Relaxed point defects in GeSi2 (Imma)

Each is one defect in a periodic cell, named by the atoms that it adds and removes. Nearby atoms may have rearranged, and its site needn't be the most stable one. Unless it was free, the lattice is the bulk crystal's, which may come from another functional.

One Ge vacancy (Ge15Si32, charge +2), relaxed in r2SCAN:
47
Lattice="0 -7.7949 5.5146 0 7.7949 5.5146 -11.6966 0 0" pbc="T T T"
Si -9.723 -2.946 2.102
Si -1.978 -2.943 2.1
Si -9.6 0.975 2.147
Ge -5.848 0.973 2.059
Si -2.096 0.967 2.144
Si -9.743 -1.002 3.42
Si -1.964 -1.008 3.424
Si -9.728 2.948 3.422
Si -1.953 2.947 3.417
Ge -5.85 -4.865 3.48
Ge -5.849 -0.999 3.456
Ge -5.847 2.946 3.452
Ge -11.691 -4.909 4.767
Si -7.823 -4.853 4.847
Si -3.873 -4.853 4.849
Si -7.817 -0.952 4.822
Si -3.872 -0.959 4.824
Ge -0.002 -0.992 4.798
Ge -11.691 2.945 4.794
Si -7.819 2.91 4.825
Si -3.876 2.903 4.818
Si -3.875 6.803 4.849
Si -7.827 6.805 4.851
Si -7.82 -6.817 6.143
Si -3.879 -6.823 6.14
Si -7.847 -2.898 6.176
Si -3.853 -2.898 6.179
Si -7.819 0.978 6.168
Si -3.881 0.972 6.166
Si -3.855 4.846 6.176
Si -7.846 4.851 6.177
Ge -11.695 -2.971 6.281
Ge 0 0.977 6.253
Ge -0.004 4.921 6.277
Ge -5.852 -2.892 7.512
Ge -5.847 4.845 7.513
Si -9.717 -2.901 7.62
Si -1.976 -2.895 7.621
Si -9.696 0.974 7.571
Ge -5.847 0.975 7.551
Si -2.002 0.973 7.569
Si -2.007 2.871 8.948
Ge -5.851 -0.98 8.999
Si -9.695 -0.922 8.955
Si -2.013 -0.92 8.955
Si -9.687 2.871 8.952
Ge -0.011 -0.907 10.303

One Ge vacancy (Ge15Si32, charge -2), loosely relaxed in r2SCAN:
47
Lattice="0 -7.7949 5.5146 0 7.7949 5.5146 -11.6966 0 0" pbc="T T T"
Si -7.942 0.92 0.702
Si -10.005 0.817 1.973
Ge -5.847 0.976 1.983
Si -1.687 1.131 1.975
Si -9.753 -2.987 2.143
Si -1.953 -2.86 2.072
Si -1.922 -0.855 3.345
Si -9.771 2.803 3.343
Si -9.708 -1.005 3.438
Si -1.986 2.955 3.439
Ge -5.879 -4.868 3.514
Ge -5.847 -0.968 3.464
Ge -5.85 2.917 3.467
Si -3.852 -4.834 4.839
Ge -0.004 -1.058 4.8
Si -7.827 -0.996 4.842
Si -3.824 -0.935 4.79
Si -7.872 2.883 4.79
Si -3.868 2.946 4.843
Ge -11.69 3.01 4.8
Si -7.848 6.783 4.834
Ge -0.166 -5.349 4.95
Si -7.894 -4.922 4.859
Si -3.754 -6.766 6.219
Ge -0.033 -3.114 6.202
Si -7.846 -2.948 6.189
Si -3.816 -2.866 6.187
Si -7.825 0.964 6.168
Si -3.873 0.987 6.167
Ge -0.001 0.975 6.217
Si -7.883 4.819 6.184
Si -3.853 4.901 6.189
Ge -11.663 5.063 6.203
Ge -5.833 -2.909 7.53
Ge -5.867 4.858 7.529
Si -9.746 -2.985 7.589
Si -9.701 0.941 7.581
Ge -5.847 0.976 7.555
Si -1.997 1.008 7.58
Si -1.945 -2.859 7.66
Si -9.727 -1.012 8.915
Si -1.977 2.963 8.913
Ge -5.82 -0.976 9.027
Si -1.873 -0.873 9.007
Si -9.828 2.823 9.01
Si -3.806 -0.923 10.372
Ge -11.534 -0.482 10.473

One Ge vacancy (Ge15Si32, charge -4), loosely relaxed in r2SCAN:
47
Lattice="0 -7.7949 5.5146 0 7.7949 5.5146 -11.6966 0 0" pbc="T T T"
Si -7.954 0.962 0.739
Si -3.74 0.984 0.738
Si -10.058 0.95 1.889
Si -1.629 0.986 1.879
Ge -5.847 0.979 1.959
Si -9.748 -2.936 2.108
Si -1.941 -2.924 2.102
Si -9.732 -0.911 3.37
Si -1.955 -0.894 3.359
Si -9.742 2.839 3.358
Si -1.962 2.854 3.361
Si -9.811 -4.886 3.468
Ge -5.855 -4.873 3.518
Si -1.896 -4.871 3.465
Ge -5.845 -0.956 3.474
Ge -5.851 2.91 3.476
Si -7.884 -4.901 4.847
Si -3.821 -4.888 4.841
Ge -11.695 -1.027 4.79
Si -7.861 -0.983 4.816
Si -3.828 -0.97 4.813
Si -7.872 2.916 4.811
Si -3.833 2.931 4.813
Ge -0.004 2.977 4.79
Si -7.879 6.836 4.839
Ge -0.022 -5.328 5.036
Ge -0.005 -3.057 6.168
Si -7.869 -2.925 6.19
Si -3.828 -2.916 6.186
Si -7.848 0.968 6.174
Si -3.85 0.984 6.172
Ge -0.001 0.978 6.219
Si -7.869 4.866 6.184
Si -3.827 4.877 6.186
Ge -11.689 5.009 6.168
Ge -5.85 -2.912 7.532
Ge -5.848 0.977 7.536
Ge -5.847 4.865 7.53
Si -9.758 -2.923 7.621
Si -1.947 -2.911 7.623
Si -9.718 0.965 7.615
Si -1.981 0.979 7.611
Si -9.817 -0.972 8.992
Ge -5.846 -0.969 9.03
Si -1.881 -0.956 8.989
Si -3.817 -0.945 10.356
Ge -11.684 -0.482 10.586

One Ge vacancy (Ge15Si32, charge +1, atomic moments summing to 0.4 μB), loosely relaxed in r2SCAN:
47
Lattice="0 -7.7949 5.5146 0 7.7949 5.5146 -11.6966 0 0" pbc="T T T"
Ge -5.844 0.977 2.046
Si -9.748 -2.935 2.092
Si -1.961 -2.921 2.099
Si -9.53 0.982 2.215
Si -2.102 0.979 2.183
Si -9.738 -1.014 3.441
Si -1.982 -1.003 3.445
Si -9.729 2.967 3.449
Si -1.988 2.956 3.446
Ge -5.847 -4.862 3.488
Ge -5.852 -0.993 3.458
Ge -5.849 2.947 3.456
Ge -11.682 -5.294 4.783
Si -7.839 -4.852 4.831
Si -3.851 -4.852 4.842
Ge -0.011 -1.06 4.813
Si -7.811 -0.962 4.831
Si -3.883 -0.973 4.838
Si -7.809 2.916 4.836
Si -3.89 2.926 4.839
Ge -0.011 3.007 4.811
Si -7.846 6.795 4.832
Si -3.853 6.808 4.839
Si -7.829 -6.821 6.132
Si -3.861 -6.818 6.149
Ge -0.002 -3.135 6.221
Si -7.852 -2.908 6.184
Si -3.848 -2.906 6.192
Si -7.806 0.976 6.162
Si -3.899 0.976 6.156
Ge -0.004 0.975 6.233
Si -7.851 4.857 6.188
Si -3.854 4.864 6.194
Ge -0.01 5.079 6.225
Ge -5.852 -2.904 7.516
Si -9.682 0.97 7.542
Si -2.021 0.97 7.544
Ge -5.849 4.856 7.523
Si -9.738 -2.917 7.604
Si -1.955 -2.914 7.615
Ge -5.847 0.973 7.561
Si -9.725 -0.926 8.923
Si -1.981 -0.919 8.93
Si -9.712 2.861 8.925
Si -1.976 2.865 8.927
Ge -5.844 -0.985 9.006
Ge -11.695 -0.536 10.307

One Ge vacancy (Ge15Si32, charge -1, atomic moments summing to 1.4 μB), relaxed in r2SCAN:
47
Lattice="0 -7.7949 5.5146 0 7.7949 5.5146 -11.6966 0 0" pbc="T T T"
Ge -5.849 0.975 2.007
Si -9.744 -2.938 2.091
Si -1.956 -2.936 2.09
Si -9.751 0.971 2.066
Si -1.947 0.972 2.066
Si -9.728 -0.978 3.409
Si -1.971 -0.979 3.41
Si -9.726 2.923 3.409
Si -1.969 2.925 3.408
Ge -5.85 -4.862 3.489
Ge -5.85 -0.974 3.472
Ge -5.848 2.922 3.472
Si -7.855 -4.884 4.829
Si -3.842 -4.877 4.829
Si -7.84 -0.978 4.832
Si -3.857 -0.98 4.83
Ge 0 -1.022 4.793
Si -7.84 2.927 4.829
Si -3.857 2.926 4.83
Ge -0.001 2.973 4.796
Ge 0.001 -5.209 4.906
Si -7.859 -6.824 6.188
Si -3.839 -6.818 6.186
Ge -0.001 -3.046 6.201
Si -7.857 -2.929 6.183
Si -3.843 -2.925 6.185
Si -7.834 0.977 6.168
Si -3.865 0.974 6.168
Ge 0 0.976 6.231
Si -7.853 4.877 6.182
Si -3.844 4.879 6.18
Ge -0.001 5 6.202
Ge -5.851 -2.921 7.521
Ge -5.849 0.976 7.541
Ge -5.847 4.869 7.522
Si -9.744 -2.909 7.609
Si -1.953 -2.904 7.612
Si -9.703 0.971 7.59
Si -1.995 0.973 7.589
Ge -5.848 -0.985 9.002
Si -9.769 -0.947 8.965
Si -1.931 -0.941 8.966
Si -9.758 2.894 8.958
Si -1.936 2.897 8.957
Si -7.856 -0.968 10.342
Si -3.843 -0.962 10.34
Ge -0.001 -0.603 10.451

One Ge vacancy (Ge15Si32, charge -3, atomic moments summing to 0.5 μB), loosely relaxed in r2SCAN:
47
Lattice="0 -7.7949 5.5146 0 7.7949 5.5146 -11.6966 0 0" pbc="T T T"
Si -7.943 0.938 0.723
Si -3.753 1.011 0.723
Si -9.998 0.88 1.972
Ge -5.848 0.976 1.975
Si -1.695 1.063 1.971
Si -9.747 -2.957 2.117
Si -1.95 -2.881 2.073
Si -9.711 -0.971 3.419
Si -1.947 -0.884 3.369
Si -9.75 2.833 3.364
Si -1.984 2.918 3.418
Ge -5.868 -4.873 3.513
Ge -5.847 -0.963 3.474
Ge -5.851 2.912 3.476
Si -7.894 -4.926 4.839
Si -3.832 -4.868 4.826
Si -7.839 -0.997 4.843
Si -3.832 -0.965 4.813
Ge 0 -1.039 4.798
Si -7.868 2.911 4.81
Si -3.858 2.947 4.842
Ge 0.001 2.987 4.8
Si -7.865 6.817 4.823
Ge -0.101 -5.31 4.97
Ge -0.023 -3.075 6.178
Si -7.853 -2.958 6.182
Si -3.828 -2.909 6.187
Si -7.841 0.97 6.171
Si -3.857 0.983 6.17
Ge -0.001 0.975 6.219
Si -7.87 4.86 6.183
Si -3.844 4.91 6.181
Ge -11.674 5.025 6.178
Ge -5.844 -2.918 7.533
Ge -5.848 0.975 7.542
Ge -5.854 4.865 7.531
Si -9.749 -2.961 7.589
Si -1.949 -2.888 7.635
Si -9.711 0.95 7.602
Si -1.988 0.997 7.601
Si -9.77 -1.008 8.939
Si -1.935 2.962 8.931
Ge -5.831 -0.973 9.025
Si -1.872 -0.921 8.987
Si -9.824 2.875 8.984
Si -3.805 -0.919 10.352
Ge -11.597 -0.512 10.505

One Si vacancy (Ge16Si31, charge +2), loosely relaxed in r2SCAN:
47
Lattice="0 -7.7949 5.5146 0 7.7949 5.5146 -11.6966 0 0" pbc="T T T"
Ge -0.015 0.972 0.699
Ge -5.852 0.966 2.017
Si -9.71 -2.947 2.105
Si -9.766 0.957 2.115
Si -2.002 0.972 2.109
Si -9.683 -1.005 3.422
Si -1.983 -0.992 3.397
Si -9.677 2.934 3.414
Si -1.985 2.936 3.395
Ge -5.807 -4.916 3.504
Ge -5.873 -0.996 3.478
Ge -5.873 2.934 3.47
Ge -0.011 -4.852 4.807
Si -7.815 -4.732 4.77
Si -7.829 -0.961 4.847
Ge -0.001 -0.955 4.764
Si -3.841 -0.949 4.826
Si -7.827 2.915 4.845
Si -3.855 2.898 4.82
Ge -0.01 2.896 4.759
Si -7.831 6.75 4.836
Si -3.842 -4.854 4.857
Si -3.85 6.803 4.855
Si -3.867 -6.822 6.148
Ge -11.684 -2.894 6.243
Si -7.827 -2.892 6.231
Si -3.866 -2.895 6.18
Si -7.829 0.979 6.196
Si -3.851 0.978 6.18
Ge -0.008 0.968 6.235
Ge -11.689 4.844 6.233
Si -7.835 4.845 6.232
Si -3.866 4.842 6.171
Ge -5.839 0.971 7.527
Si -9.701 -2.893 7.632
Ge -5.846 -2.904 7.561
Si -1.981 -2.896 7.582
Si -9.716 0.969 7.586
Si -1.98 0.976 7.612
Si -1.982 4.845 7.577
Ge -5.847 4.858 7.554
Si -1.985 -0.976 8.943
Si -1.978 2.928 8.942
Si -9.737 -0.926 8.977
Ge -5.827 -0.932 9.031
Si -9.743 2.874 8.96
Ge -0.014 -0.987 10.314

One Si vacancy (Ge16Si31, charge -2), relaxed in r2SCAN:
47
Lattice="0 -7.7949 5.5146 0 7.7949 5.5146 -11.6966 0 0" pbc="T T T"
Si -3.917 0.974 0.744
Ge -11.482 0.98 0.786
Si -8.892 0.978 1.395
Ge -6.094 0.962 1.941
Si -1.926 0.974 2.049
Ge -5.919 -2.964 2.116
Si -9.709 -2.947 2.1
Si -9.533 -0.851 3.195
Si -9.54 2.796 3.196
Si -2.052 -4.867 3.449
Si -1.936 -0.965 3.414
Si -1.935 2.915 3.411
Si -9.757 -4.867 3.474
Ge -5.815 -0.933 3.488
Ge -5.82 2.867 3.48
Ge -6.027 -4.934 3.659
Ge -11.558 -0.919 4.66
Ge -11.566 2.867 4.665
Ge -0.062 -4.896 4.797
Si -7.816 -0.97 4.82
Si -3.833 -0.977 4.848
Si -7.817 2.919 4.818
Si -3.837 2.924 4.842
Si -3.94 -4.882 4.893
Si -3.942 6.83 4.894
Si -8.061 -5.006 5.121
Si -8.052 6.965 5.119
Ge -11.663 -2.884 6.194
Si -7.868 -2.896 6.191
Si -3.908 -2.899 6.23
Ge -11.682 0.973 6.22
Si -7.853 0.978 6.186
Si -3.886 0.976 6.209
Ge -11.669 4.836 6.191
Si -7.865 4.846 6.179
Si -3.91 4.848 6.231
Si -9.71 -2.893 7.629
Ge -5.915 -2.887 7.631
Si -1.978 -2.904 7.582
Si -9.722 0.975 7.629
Ge -5.897 0.978 7.602
Si -2.001 0.973 7.605
Si -1.98 4.852 7.584
Si -9.752 -0.972 8.989
Si -2.049 -0.979 8.967
Ge -6.017 -0.913 9.163
Ge -0.058 -0.941 10.314

One Si vacancy (Ge16Si31, charge -4), loosely relaxed in r2SCAN:
47
Lattice="0 -7.7949 5.5146 0 7.7949 5.5146 -11.6966 0 0" pbc="T T T"
Si -3.992 0.968 0.742
Ge -11.57 0.984 0.814
Ge -6.366 0.96 1.707
Si -9.306 0.988 1.846
Si -2.001 0.976 2.033
Si -9.658 -2.917 2.112
Si -1.988 -2.927 2.078
Si -1.99 -4.871 3.449
Si -1.988 -0.96 3.424
Si -9.662 -0.879 3.359
Ge -5.874 -0.862 3.415
Si -9.665 2.843 3.366
Ge -5.877 2.799 3.404
Si -1.986 2.912 3.426
Si -9.61 -4.868 3.486
Ge -5.946 -4.879 3.542
Ge -11.661 -4.896 4.783
Ge -11.654 -0.97 4.753
Si -3.894 -0.975 4.82
Ge -11.655 2.927 4.755
Si -3.897 2.919 4.817
Si -7.824 2.96 4.849
Si -3.889 6.844 4.845
Si -3.893 -4.899 4.852
Si -7.826 -1.01 4.852
Si -7.85 -5.214 5.086
Si -7.837 7.156 5.08
Si -7.837 -3.02 6.125
Si -7.829 4.971 6.124
Ge -11.662 -2.923 6.248
Si -3.887 -2.92 6.187
Ge -11.673 0.979 6.244
Si -7.828 0.976 6.168
Si -3.869 0.973 6.185
Si -3.89 4.873 6.184
Ge -11.663 4.87 6.253
Si -9.665 -2.921 7.627
Ge -5.884 -2.933 7.567
Si -1.984 -2.918 7.594
Si -9.686 0.978 7.628
Ge -5.854 0.966 7.568
Si -1.98 0.973 7.598
Ge -5.879 4.875 7.571
Si -9.61 -0.968 9.001
Si -1.979 -0.975 8.964
Ge -5.943 -0.984 9.057
Ge -11.655 -0.942 10.31

One Si vacancy (Ge16Si31, charge +1, atomic moments summing to 0.4 μB), loosely relaxed in r2SCAN:
47
Lattice="0 -7.7949 5.5146 0 7.7949 5.5146 -11.6966 0 0" pbc="T T T"
Ge -5.827 0.95 2.034
Si -9.687 0.997 2.043
Si -9.704 -2.949 2.09
Si -1.986 0.976 2.095
Si -9.667 -0.974 3.375
Si -1.982 -0.981 3.404
Si -9.676 2.936 3.397
Si -1.979 2.931 3.406
Si -9.723 -4.888 3.46
Ge -5.875 -4.915 3.544
Ge -5.883 -1.011 3.472
Ge -5.883 2.93 3.46
Ge -11.674 -0.955 4.748
Si -3.864 -4.87 4.841
Ge -0.02 -4.853 4.783
Si -7.84 -0.962 4.847
Si -3.854 -0.956 4.829
Ge -11.689 2.903 4.768
Si -7.836 2.908 4.848
Si -3.865 2.91 4.82
Si -3.855 6.801 4.834
Si -7.865 -4.827 4.905
Si -7.817 6.81 4.936
Si -3.859 -6.833 6.141
Ge -11.686 -6.81 6.208
Ge -11.676 -2.899 6.235
Si -7.84 -2.89 6.204
Si -3.874 -2.915 6.174
Ge -11.683 0.963 6.241
Si -7.831 0.975 6.189
Si -3.874 0.982 6.182
Si -7.834 4.838 6.2
Ge -11.685 4.868 6.225
Si -3.878 4.854 6.181
Ge -5.857 -2.903 7.548
Si -9.699 -2.877 7.628
Si -1.981 -2.908 7.572
Si -9.696 0.978 7.617
Ge -5.859 0.969 7.557
Si -1.983 0.974 7.595
Ge -5.864 4.825 7.561
Si -1.982 4.857 7.574
Si -1.982 -0.981 8.93
Si -1.997 2.93 8.93
Ge -5.855 -0.961 9.036
Si -9.693 -0.935 8.997
Ge -0.003 -0.97 10.295

One Si vacancy (Ge16Si31, charge -1, atomic moments summing to 0.5 μB), loosely relaxed in r2SCAN:
47
Lattice="0 -7.7949 5.5146 0 7.7949 5.5146 -11.6966 0 0" pbc="T T T"
Ge -11.529 0.982 0.746
Si -3.902 0.971 0.709
Si -8.918 0.983 1.416
Ge -6.015 0.965 2.005
Si -9.705 -2.955 2.107
Si -1.93 0.974 2.072
Si -9.553 -0.857 3.19
Si -9.564 2.807 3.196
Si -2.045 -4.874 3.447
Si -1.946 -0.976 3.41
Si -1.943 2.925 3.408
Si -9.744 -4.876 3.481
Ge -5.847 -0.981 3.485
Ge -5.852 2.92 3.481
Ge -6.018 -4.942 3.658
Ge -11.568 -0.915 4.659
Ge -11.579 2.863 4.668
Ge -0.044 -4.868 4.8
Si -7.835 -0.965 4.82
Si -3.839 -0.967 4.84
Si -7.84 2.912 4.817
Si -3.842 2.914 4.833
Si -3.931 -4.874 4.886
Si -3.933 6.816 4.886
Si -8.041 -5.001 5.138
Si -8.019 6.957 5.133
Ge -11.661 -2.863 6.201
Si -7.875 -2.888 6.191
Si -3.91 -2.894 6.223
Ge -11.683 0.971 6.219
Si -7.853 0.976 6.188
Si -3.89 0.976 6.207
Ge -11.666 4.821 6.197
Si -7.869 4.837 6.179
Si -3.91 4.837 6.226
Si -9.708 -2.882 7.635
Ge -5.914 -2.861 7.612
Si -1.977 -2.894 7.578
Si -9.721 0.975 7.63
Ge -5.895 0.979 7.598
Si -1.994 0.972 7.603
Ge -5.919 4.8 7.616
Si -1.976 4.843 7.58
Si -9.733 -0.961 9.002
Si -2.041 -0.974 8.967
Ge -6.005 -0.907 9.158
Ge -0.038 -0.966 10.314

One Si vacancy (Ge16Si31, charge -3, atomic moments summing to 0.5 μB), relaxed in r2SCAN:
47
Lattice="0 -7.7949 5.5146 0 7.7949 5.5146 -11.6966 0 0" pbc="T T T"
Si -3.934 0.971 0.748
Ge -11.467 0.983 0.835
Si -8.87 0.979 1.428
Ge -6.136 0.963 1.912
Si -1.941 0.977 2.042
Ge -5.911 -2.953 2.089
Si -9.7 -2.918 2.118
Si -1.985 -2.935 2.077
Si -9.58 -0.81 3.224
Si -9.592 2.761 3.228
Si -1.953 -0.96 3.422
Si -1.953 2.912 3.424
Si -9.725 -4.861 3.471
Si -2.033 -4.868 3.452
Ge -5.844 -0.927 3.477
Ge -5.848 2.861 3.471
Ge -6.003 -4.91 3.619
Ge -11.581 -0.939 4.688
Ge -11.588 2.896 4.695
Ge -0.035 -4.91 4.805
Si -7.842 -0.983 4.828
Si -3.854 -0.977 4.842
Si -7.846 2.93 4.825
Si -3.86 2.922 4.838
Si -3.928 -4.889 4.879
Si -3.929 6.835 4.876
Si -8.004 -5.054 5.095
Si -7.99 7.009 5.091
Ge -11.67 -2.898 6.211
Si -7.872 -2.932 6.175
Si -3.901 -2.909 6.217
Ge -11.687 0.977 6.223
Si -7.853 0.977 6.182
Si -3.886 0.974 6.207
Ge -11.669 4.851 6.214
Si -7.866 4.883 6.166
Si -3.904 4.859 6.216
Si -9.709 -2.924 7.639
Ge -5.91 -2.9 7.603
Si -1.982 -2.911 7.593
Si -9.721 0.974 7.631
Ge -5.89 0.975 7.593
Si -1.997 0.973 7.604
Si -9.72 -0.98 8.989
Si -2.026 -0.975 8.971
Ge -5.997 -0.943 9.124
Ge -0.03 -0.926 10.328

One interstitial Ge atom (Ge17Si32, charge +2), loosely relaxed in r2SCAN:
49
Lattice="0 -7.7949 5.5146 0 7.7949 5.5146 -11.6966 0 0" pbc="T T T"
Si -3.868 0.967 0.688
Ge -0.017 0.934 0.754
Si -9.704 1.036 2.033
Ge -5.842 0.968 2.04
Si -2 0.966 2.099
Si -2.019 -0.999 3.401
Si -9.679 -0.9 3.362
Ge -5.812 -0.993 3.468
Si -9.704 2.907 3.46
Ge -5.829 2.877 3.524
Si -1.999 2.879 3.469
Ge -0.061 -4.95 4.784
Si -7.762 -4.922 4.828
Si -7.769 -0.967 4.842
Ge -0.056 -0.93 4.773
Ge 0.001 2.913 4.789
Si -7.823 6.802 4.849
Si -3.862 -4.893 4.861
Ge -9.823 -2.948 4.851
Si -3.86 -0.987 4.859
Si -7.818 2.909 4.851
Si -3.86 2.887 4.883
Si -3.869 6.82 4.88
Si -7.806 -6.844 6.182
Si -3.872 -2.939 6.174
Si -3.856 0.947 6.204
Si -7.804 0.965 6.188
Si -7.793 4.856 6.177
Si -3.858 4.854 6.181
Ge -0.017 4.855 6.242
Si -7.718 -2.944 6.256
Ge -0.012 0.982 6.265
Ge -0.148 -2.933 6.369
Si -9.7 0.878 7.545
Si -9.699 4.858 7.542
Ge -5.825 4.86 7.538
Ge -5.769 -2.948 7.637
Ge -5.833 0.942 7.553
Si -1.989 0.949 7.617
Si -1.992 4.853 7.593
Si -9.698 -2.939 7.659
Si -2.113 -2.939 7.715
Si -9.684 2.82 8.872
Si -2.021 2.915 8.925
Si -9.71 -0.983 8.976
Ge -5.834 -0.971 9.035
Si -2.003 -0.966 8.984
Ge -5.807 2.909 8.966
Ge -0.006 -0.996 10.307

One interstitial Ge atom (Ge17Si32, charge +4), loosely relaxed in r2SCAN:
49
Lattice="0 -7.7949 5.5146 0 7.7949 5.5146 -11.6966 0 0" pbc="T T T"
Si -9.7 -2.903 2.07
Si -2.013 -2.924 2.088
Ge -5.851 0.975 2.158
Si -9.419 0.969 2.39
Si -2.326 0.975 2.395
Ge -5.841 -4.874 3.464
Si -9.694 -1.056 3.508
Si -1.997 -1.051 3.5
Ge -5.842 -1.004 3.534
Si -9.701 3.001 3.498
Ge -5.862 2.953 3.537
Si -2.011 2.997 3.505
Ge -11.662 -4.725 4.706
Si -3.884 -4.855 4.843
Si -7.808 -4.831 4.838
Ge -11.694 -0.964 4.807
Ge -0.007 2.911 4.8
Si -7.814 6.796 4.836
Si -3.88 6.791 4.847
Si -7.811 -0.977 4.893
Si -3.881 -0.981 4.901
Si -7.826 2.943 4.901
Si -3.9 2.929 4.901
Ge -10.445 -6.877 5.763
Ge -1.147 -6.774 5.842
Si -7.752 -6.808 6.141
Si -3.961 -6.827 6.15
Si -7.799 -2.926 6.207
Si -3.873 -2.935 6.203
Si -7.818 0.975 6.197
Si -3.876 0.974 6.202
Si -7.819 4.886 6.209
Si -3.892 4.877 6.213
Ge -11.685 -2.893 6.302
Ge -11.694 0.976 6.256
Ge -0.017 4.84 6.299
Si -9.684 -2.925 7.595
Ge -5.843 -2.929 7.556
Si -1.998 -2.941 7.589
Si -9.707 0.98 7.572
Ge -5.848 0.969 7.554
Si -1.986 0.972 7.572
Ge -5.857 4.886 7.564
Si -9.662 -0.957 8.898
Si -2.053 -0.969 8.886
Si -9.638 2.927 8.883
Si -2.022 2.896 8.914
Ge -5.848 -0.982 8.993
Ge -0.025 -1.124 10.216

One interstitial Ge atom (Ge17Si32, charge -2), loosely relaxed in r2SCAN:
49
Lattice="0 -7.7949 5.5146 0 7.7949 5.5146 -11.6966 0 0" pbc="T T T"
Si -3.825 0.95 0.739
Ge -0.009 0.95 0.716
Si -7.912 0.903 0.772
Ge -5.858 0.931 2.036
Si -1.981 -2.911 2.105
Si -9.789 0.907 2.136
Si -1.943 0.932 2.129
Si -9.534 -2.895 2.177
Ge -6.805 -2.968 3.113
Si -9.77 2.88 3.399
Si -1.955 2.908 3.401
Si -9.695 -4.855 3.5
Si -1.988 -4.842 3.464
Si -9.701 -0.966 3.536
Si -1.963 -0.988 3.489
Ge -5.857 2.905 3.51
Ge -5.819 -0.865 3.672
Ge -5.828 -5.071 3.885
Ge -0.001 -4.849 4.822
Si -7.916 2.9 4.786
Si -3.812 2.942 4.803
Ge -0.011 2.98 4.802
Ge -11.695 -0.972 4.854
Si -3.818 -0.925 4.934
Si -7.907 -4.946 5.026
Si -3.77 -4.873 4.993
Si -7.848 -0.861 4.982
Si -7.961 4.927 5.933
Si -3.721 4.945 6.058
Si -7.846 -2.894 6.216
Si -3.866 -2.885 6.249
Ge -0.02 1.035 6.246
Si -3.833 1.051 6.218
Ge -0.007 -2.91 6.296
Si -7.898 1.079 6.277
Ge -11.627 4.898 6.339
Ge -5.828 4.054 6.55
Si -9.719 -2.918 7.644
Ge -5.865 -2.913 7.587
Si -1.987 -2.904 7.636
Si -9.777 1.033 7.642
Si -1.976 1.018 7.631
Ge -5.844 1.125 7.55
Si -9.762 -0.937 8.929
Si -1.975 -0.933 8.936
Ge -5.846 -0.899 8.982
Ge -0.018 -0.999 10.315
Si -7.874 -0.889 10.284
Si -3.845 -0.908 10.324

One interstitial Ge atom (Ge17Si32, charge -1, atomic moments summing to 0.4 μB), loosely relaxed in r2SCAN:
49
Lattice="0 -7.7949 5.5146 0 7.7949 5.5146 -11.6966 0 0" pbc="T T T"
Ge -11.691 0.964 0.731
Si -7.88 0.957 0.744
Si -3.837 0.97 0.713
Ge -5.85 0.962 2.03
Si -1.985 -2.912 2.12
Si -1.951 0.946 2.105
Si -9.755 0.951 2.131
Si -9.689 -2.885 2.159
Ge -6.984 -2.874 3.07
Si -9.731 2.913 3.426
Si -1.929 2.904 3.395
Si -9.719 -4.847 3.492
Si -1.978 -4.848 3.464
Si -1.969 -0.974 3.472
Si -9.716 -0.941 3.519
Ge -5.832 2.915 3.505
Ge -5.827 -0.849 3.641
Ge -5.816 -5.016 3.719
Ge -0.003 -4.847 4.831
Ge -0.006 -0.95 4.848
Si -7.858 2.924 4.83
Si -3.783 2.928 4.797
Ge -11.687 2.961 4.806
Si -3.794 -4.854 4.944
Si -3.825 -0.944 4.907
Si -7.878 -4.884 4.956
Si -7.857 -0.854 4.974
Si -7.963 4.918 6.074
Si -3.734 4.915 6.098
Si -7.843 -2.88 6.225
Si -3.859 -2.889 6.24
Si -3.831 1.022 6.206
Ge -0.003 -2.897 6.288
Ge -0.01 1.026 6.272
Si -7.89 1.071 6.284
Ge -11.691 4.9 6.297
Ge -5.787 3.872 6.64
Si -9.716 -2.91 7.643
Ge -5.855 -2.919 7.576
Si -1.98 -2.904 7.634
Ge -5.838 0.997 7.553
Si -1.981 1.006 7.637
Si -9.76 1.02 7.666
Si -1.975 -0.944 8.949
Si -9.727 -0.953 8.963
Ge -5.836 -0.962 9.03
Ge -0.007 -0.977 10.316
Si -7.843 -0.917 10.352
Si -3.84 -0.931 10.354

One interstitial Si atom (Ge16Si33, charge +2), relaxed in r2SCAN:
49
Lattice="0 -7.7949 5.5146 0 7.7949 5.5146 -11.6966 0 0" pbc="T T T"
Si -3.87 0.964 0.688
Ge -0.013 0.935 0.752
Si -9.705 1.018 2.044
Ge -5.847 0.965 2.04
Si -1.992 -2.941 2.08
Si -1.998 0.967 2.096
Si -2.015 -0.998 3.403
Si -9.685 -0.93 3.384
Ge -5.82 -0.994 3.474
Si -9.705 2.907 3.452
Ge -5.833 2.878 3.521
Si -1.997 2.883 3.464
Si -7.773 -4.913 4.832
Ge -0.045 -4.935 4.788
Si -7.783 -0.976 4.848
Ge -0.045 -0.942 4.777
Ge -11.694 2.916 4.786
Si -7.823 2.912 4.849
Si -7.826 6.798 4.847
Si -3.861 -4.894 4.862
Si -9.802 -2.946 4.858
Si -3.861 -0.987 4.859
Si -3.86 2.89 4.877
Si -3.868 6.817 4.875
Si -7.813 -6.845 6.181
Si -7.739 -2.945 6.243
Si -3.87 -2.939 6.174
Si -7.813 0.967 6.189
Si -3.855 0.95 6.203
Si -7.799 4.856 6.184
Si -3.859 4.854 6.181
Ge -0.015 4.856 6.247
Ge -0.12 -2.934 6.344
Ge -0.005 0.982 6.263
Ge -5.837 0.942 7.549
Ge -5.827 4.859 7.541
Si -9.7 -2.938 7.64
Ge -5.775 -2.95 7.63
Si -9.701 0.897 7.558
Si -1.985 0.95 7.615
Si -9.702 4.857 7.56
Si -2.097 -2.937 7.701
Si -9.69 2.851 8.896
Si -2.014 2.915 8.928
Si -9.711 -0.983 8.97
Ge -5.836 -0.973 9.031
Si -2 -0.969 8.979
Ge -5.811 2.907 8.969
Ge -0.004 -0.998 10.305
